Relaxed point defects in BaCeTiN3 (P21/c)

Each is one defect in a periodic cell, named by the atoms that it adds and removes. Nearby atoms may have rearranged, and its site needn't be the most stable one. Unless it was free, the lattice is the bulk crystal's, which may come from another functional.

One N vacancy (Ba12Ce12N35Ti12, net moment 13 μB), relaxed in r2SCAN:
71
Lattice="-8.6922 0 5.4508 -7.516 0 16.3544 -17.3843 12.4032 10.9016" pbc="T T T"
N -2.782 0.49 3.969
N -6.278 1.451 4.943
Ce -4.098 0.94 6.011
N -10.23 5.695 6.725
Ti -9.143 4.168 6.774
N -10.152 2.855 7.769
Ba -7.172 1.819 7.879
Ce -11.545 5.256 8.717
N -12.426 7.621 8.793
Ti -10.401 2.024 9.505
N -8.767 1.441 10.36
N -11.43 3.328 10.497
Ba -14.63 4.402 10.573
Ba -14.003 8.001 11.304
N -17.233 9.03 11.404
Ce -6.667 0.983 11.582
Ti -11.654 4.174 12.234
N -12.748 5.697 12.181
Ti -18.232 10.35 12.394
N -16.195 4.752 13.068
Ce -17.088 7.125 13.165
Ba -9.732 1.796 13.345
N -12.635 2.876 13.279
N -18.484 9.533 14.127
Ba -21.449 10.585 14.059
Ce -14.047 5.254 14.185
N -14.927 7.655 14.249
N -7.804 0.499 14.924
Ti -12.898 2.002 14.973
Ti -19.498 8.213 15.111
N -18.407 6.688 15.164
N -11.297 1.402 15.833
N -14.032 3.242 15.929
Ce -24.531 11.479 15.896
Ba -17.15 4.388 16.03
Ba -16.506 8.006 16.75
Ce -9.1 0.925 16.949
N -19.774 9.027 16.851
N -22.368 10.96 16.975
N -15.243 5.685 17.6
Ti -14.166 4.155 17.656
Ti -20.738 10.383 17.839
N -25.844 11.887 17.913
N -18.71 4.768 18.524
Ce -19.597 7.128 18.608
N -15.15 2.864 18.707
Ba -12.21 1.799 18.762
Ba -23.929 10.594 19.471
Ce -16.549 5.269 19.619
N -20.988 9.57 19.59
N -17.426 7.644 19.696
Ti -15.421 2.036 20.439
N -20.907 6.695 20.618
Ti -21.989 8.229 20.56
Ce -27.02 11.479 21.318
N -16.454 3.362 21.382
Ba -19.637 4.384 21.471
Ba -19.001 7.986 22.206
N -22.241 9.049 22.3
N -24.871 10.965 22.426
Ti -23.246 10.38 23.282
N -28.309 11.888 23.306
N -21.211 4.746 23.926
Ce -22.093 7.115 24.035
Ba -26.435 10.597 24.919
N -23.507 9.578 25.031
N -23.403 6.701 26.038
Ti -24.492 8.23 26.004
Ce -29.467 11.414 26.836
N -27.388 10.933 27.889
N -30.851 11.908 28.773
